Relaxed structures from a DFT study of AsH3 adsorbed on Ge(100)-(2×1), with one Cl on each dimer atom

They can include metastable forms and reference structures, such as a clean host or a free molecule. Learned potentials proposed many of the starting structures, and made any amorphous part.

A slab (AsCl8Ge56H19), relaxed in r2SCAN+rVV10 with the first 32 atoms held:
84
Lattice="11.3135 0 0 0 11.3135 0 0 0 28" pbc="T T F"
H 3.676 0.848 5.005
H 9.331 0.846 5
H 4.809 1.98 5.005
H 10.467 1.982 5
H 0.846 3.675 5
H 6.505 3.676 5.005
H 1.982 4.811 5
H 7.637 4.809 5.005
H 3.675 6.503 5
H 9.333 6.505 5.005
H 4.811 7.639 5
H 10.465 7.637 5.005
H 0.848 9.333 5.005
H 6.503 9.331 5
H 1.98 10.465 5.005
H 7.639 10.467 5
Ge 2.828 0 5.937
Ge 8.485 0 5.937
Ge 0 2.828 5.937
Ge 5.657 2.828 5.937
Ge 2.828 5.657 5.937
Ge 8.485 5.657 5.937
Ge 0 8.485 5.937
Ge 5.657 8.485 5.937
Ge 1.414 1.414 7.351
Ge 7.071 1.414 7.351
Ge 4.243 4.243 7.351
Ge 9.899 4.243 7.351
Ge 1.414 7.071 7.351
Ge 7.071 7.071 7.351
Ge 4.243 9.899 7.351
Ge 9.899 9.899 7.351
Ge 11.294 0.019 8.757
Ge 2.809 2.848 8.757
Ge 8.505 2.809 8.757
Ge 0.019 5.637 8.758
Ge 5.637 5.676 8.757
Ge 2.848 8.466 8.757
Ge 8.466 8.505 8.758
Ge 5.676 11.294 8.758
Ge 4.243 1.415 10.093
Ge 7.071 4.243 10.092
Ge 9.9 7.071 10.093
Ge 1.415 9.9 10.093
Ge 9.899 1.414 10.242
Ge 1.414 4.242 10.242
Ge 4.242 7.071 10.242
Ge 7.071 9.9 10.243
Ge 2.829 0 11.467
Ge 5.657 2.829 11.467
Ge 8.485 5.657 11.466
Ge 0 8.486 11.468
Ge 8.486 0 11.696
Ge 0 2.828 11.696
Ge 2.828 5.657 11.696
Ge 5.656 8.485 11.695
Ge 1.477 1.351 13.01
Ge 7.008 1.477 13.009
Ge 4.305 4.179 13.008
Ge 9.836 4.305 13.007
Ge 7.133 7.008 13.007
Ge 1.351 7.134 13.009
Ge 9.963 9.837 13.01
Ge 4.179 9.962 13.008
Ge 5.135 0.522 14.262
Ge 3.352 2.305 14.261
Ge 7.963 3.351 14.262
Ge 6.18 5.134 14.26
Ge 10.788 6.18 14.259
Ge 9.005 7.963 14.261
Ge 2.307 9.007 14.263
Ge 0.523 10.79 14.264
Cl 0.005 0 16.284
Cl 5.654 0.002 16.283
Cl 2.839 2.836 16.282
Cl 8.482 2.833 16.283
Cl 5.667 5.667 16.281
Cl 11.304 5.659 16.282
Cl 2.835 8.481 16.281
Cl 8.486 8.483 16.282
H 2.5 5.519 17.883
As 3.379 5.866 19.066
H 3.836 4.426 19.207
H 2.238 5.649 20.042

A slab (AsCl8Ge56H19), relaxed in r2SCAN+rVV10 with the first 32 atoms held:
84
Lattice="11.3135 0 0 0 11.3135 0 0 0 28" pbc="T T F"
H 3.676 0.848 5.005
H 9.331 0.846 5
H 4.809 1.98 5.005
H 10.467 1.982 5
H 0.846 3.675 5
H 6.505 3.676 5.005
H 1.982 4.811 5
H 7.637 4.809 5.005
H 3.675 6.503 5
H 9.333 6.505 5.005
H 4.811 7.639 5
H 10.465 7.637 5.005
H 0.848 9.333 5.005
H 6.503 9.331 5
H 1.98 10.465 5.005
H 7.639 10.467 5
Ge 2.828 0 5.937
Ge 8.485 0 5.937
Ge 0 2.828 5.937
Ge 5.657 2.828 5.937
Ge 2.828 5.657 5.937
Ge 8.485 5.657 5.937
Ge 0 8.485 5.937
Ge 5.657 8.485 5.937
Ge 1.414 1.414 7.351
Ge 7.071 1.414 7.351
Ge 4.243 4.243 7.351
Ge 9.899 4.243 7.351
Ge 1.414 7.071 7.351
Ge 7.071 7.071 7.351
Ge 4.243 9.899 7.351
Ge 9.899 9.899 7.351
Ge 11.294 0.019 8.757
Ge 2.809 2.848 8.757
Ge 8.505 2.809 8.757
Ge 0.019 5.638 8.757
Ge 5.638 5.677 8.757
Ge 2.848 8.466 8.757
Ge 8.466 8.504 8.758
Ge 5.676 11.294 8.757
Ge 4.242 1.413 10.092
Ge 7.071 4.243 10.092
Ge 9.899 7.071 10.094
Ge 1.414 9.899 10.093
Ge 9.899 1.414 10.241
Ge 1.414 4.243 10.242
Ge 4.242 7.071 10.242
Ge 7.071 9.899 10.242
Ge 2.828 -0.001 11.467
Ge 5.656 2.828 11.465
Ge 8.484 5.657 11.466
Ge 0 8.485 11.468
Ge 8.486 -0.001 11.695
Ge 0 2.828 11.695
Ge 2.828 5.658 11.696
Ge 5.656 8.485 11.697
Ge 1.477 1.351 13.007
Ge 7.008 1.477 13.005
Ge 4.306 4.18 13.006
Ge 9.837 4.306 13.006
Ge 7.134 7.008 13.009
Ge 1.351 7.134 13.01
Ge 9.962 9.836 13.009
Ge 4.179 9.961 13.009
Ge 5.136 0.522 14.26
Ge 3.353 2.305 14.257
Ge 7.963 3.35 14.257
Ge 6.18 5.133 14.261
Ge 10.79 6.178 14.261
Ge 9.008 7.962 14.262
Ge 2.304 9.009 14.264
Ge 0.52 10.793 14.263
Cl 5.655 0.003 16.281
Cl 11.306 0.013 16.278
Cl 2.835 2.831 16.278
Cl 8.48 2.816 16.277
Cl 5.66 5.649 16.283
Cl 11.299 5.64 16.28
Cl 2.822 8.486 16.284
Cl 8.49 8.482 16.283
H 0.365 3.016 17.977
As 10.722 2.612 19.081
H 10.154 4.015 19.163
H 0.44 2.913 20.153

A slab (AsCl8Ge56H19), relaxed in r2SCAN+rVV10 with the first 32 atoms held:
84
Lattice="11.3135 0 0 0 11.3135 0 0 0 28" pbc="T T F"
H 3.676 0.848 5.005
H 9.331 0.846 5
H 4.809 1.98 5.005
H 10.467 1.982 5
H 0.846 3.675 5
H 6.505 3.676 5.005
H 1.982 4.811 5
H 7.637 4.809 5.005
H 3.675 6.503 5
H 9.333 6.505 5.005
H 4.811 7.639 5
H 10.465 7.637 5.005
H 0.848 9.333 5.005
H 6.503 9.331 5
H 1.98 10.465 5.005
H 7.639 10.467 5
Ge 2.828 0 5.937
Ge 8.485 0 5.937
Ge 0 2.828 5.937
Ge 5.657 2.828 5.937
Ge 2.828 5.657 5.937
Ge 8.485 5.657 5.937
Ge 0 8.485 5.937
Ge 5.657 8.485 5.937
Ge 1.414 1.414 7.351
Ge 7.071 1.414 7.351
Ge 4.243 4.243 7.351
Ge 9.899 4.243 7.351
Ge 1.414 7.071 7.351
Ge 7.071 7.071 7.351
Ge 4.243 9.899 7.351
Ge 9.899 9.899 7.351
Ge 11.294 0.019 8.757
Ge 2.809 2.848 8.757
Ge 8.504 2.809 8.757
Ge 0.019 5.637 8.757
Ge 5.638 5.676 8.757
Ge 2.848 8.466 8.757
Ge 8.466 8.504 8.757
Ge 5.676 11.294 8.757
Ge 4.243 1.415 10.093
Ge 7.071 4.243 10.093
Ge 9.9 7.071 10.093
Ge 1.414 9.899 10.093
Ge 9.9 1.415 10.242
Ge 1.415 4.243 10.242
Ge 4.242 7.071 10.242
Ge 7.071 9.899 10.242
Ge 2.829 0 11.466
Ge 5.657 2.828 11.467
Ge 8.485 5.657 11.467
Ge 0 8.485 11.467
Ge 8.486 0 11.695
Ge 0.001 2.829 11.695
Ge 2.828 5.657 11.697
Ge 5.657 8.485 11.695
Ge 1.478 1.352 13.007
Ge 7.009 1.477 13.008
Ge 4.306 4.181 13.01
Ge 9.838 4.306 13.008
Ge 7.135 7.009 13.008
Ge 1.351 7.135 13.009
Ge 9.963 9.838 13.008
Ge 4.18 9.962 13.008
Ge 5.136 0.521 14.261
Ge 3.353 2.304 14.26
Ge 7.965 3.35 14.261
Ge 6.183 5.134 14.261
Ge 10.79 6.18 14.261
Ge 9.008 7.964 14.261
Ge 2.305 9.01 14.26
Ge 0.522 10.793 14.261
Cl 0.002 -0.001 16.281
Cl 5.655 -0.001 16.281
Cl 2.836 2.816 16.284
Cl 8.483 2.83 16.282
Cl 5.672 5.651 16.286
Cl 11.307 5.665 16.285
Cl 2.818 8.485 16.282
Cl 8.488 8.483 16.282
H 2.684 5.71 17.734
As 3.207 5.526 19.143
H 3.394 7.022 19.315
H 1.804 5.598 19.719

A slab (AsCl8Ge56H19), relaxed in r2SCAN+rVV10 with the first 32 atoms held:
84
Lattice="11.3135 0 0 0 11.3135 0 0 0 28" pbc="T T F"
H 3.676 0.848 5.005
H 9.331 0.846 5
H 4.809 1.98 5.005
H 10.467 1.982 5
H 0.846 3.675 5
H 6.505 3.676 5.005
H 1.982 4.811 5
H 7.637 4.809 5.005
H 3.675 6.503 5
H 9.333 6.505 5.005
H 4.811 7.639 5
H 10.465 7.637 5.005
H 0.848 9.333 5.005
H 6.503 9.331 5
H 1.98 10.465 5.005
H 7.639 10.467 5
Ge 2.828 0 5.937
Ge 8.485 0 5.937
Ge 0 2.828 5.937
Ge 5.657 2.828 5.937
Ge 2.828 5.657 5.937
Ge 8.485 5.657 5.937
Ge 0 8.485 5.937
Ge 5.657 8.485 5.937
Ge 1.414 1.414 7.351
Ge 7.071 1.414 7.351
Ge 4.243 4.243 7.351
Ge 9.899 4.243 7.351
Ge 1.414 7.071 7.351
Ge 7.071 7.071 7.351
Ge 4.243 9.899 7.351
Ge 9.899 9.899 7.351
Ge 11.294 0.019 8.757
Ge 2.809 2.848 8.757
Ge 8.504 2.809 8.757
Ge 0.019 5.638 8.757
Ge 5.638 5.676 8.758
Ge 2.848 8.466 8.757
Ge 8.466 8.505 8.758
Ge 5.676 11.294 8.758
Ge 4.242 1.414 10.093
Ge 7.071 4.243 10.093
Ge 9.9 7.072 10.093
Ge 1.414 9.899 10.093
Ge 9.899 1.414 10.242
Ge 1.414 4.243 10.242
Ge 4.242 7.071 10.243
Ge 7.071 9.9 10.243
Ge 2.828 0 11.466
Ge 5.657 2.829 11.467
Ge 8.486 5.658 11.466
Ge 0 8.486 11.467
Ge 8.485 0 11.697
Ge -0.001 2.829 11.696
Ge 2.828 5.657 11.697
Ge 5.656 8.485 11.696
Ge 1.476 1.351 13.008
Ge 7.007 1.477 13.009
Ge 4.305 4.18 13.009
Ge 9.836 4.307 13.008
Ge 7.134 7.008 13.007
Ge 1.35 7.134 13.01
Ge 9.962 9.836 13.009
Ge 4.178 9.962 13.008
Ge 5.134 0.522 14.262
Ge 3.35 2.306 14.26
Ge 7.962 3.351 14.26
Ge 6.178 5.136 14.261
Ge 10.79 6.179 14.263
Ge 9.006 7.963 14.263
Ge 2.305 9.008 14.263
Ge 0.522 10.791 14.262
Cl 0.001 -0.001 16.283
Cl 5.655 0.001 16.282
Cl 2.82 2.83 16.278
Cl 8.495 2.829 16.279
Cl 5.658 5.668 16.279
Cl 11.311 5.659 16.283
Cl 2.826 8.488 16.284
Cl 8.485 8.485 16.283
H 5.416 2.798 18.012
H 6.87 1.662 19.156
As 6.283 3.06 19.226
H 5.184 2.593 20.163
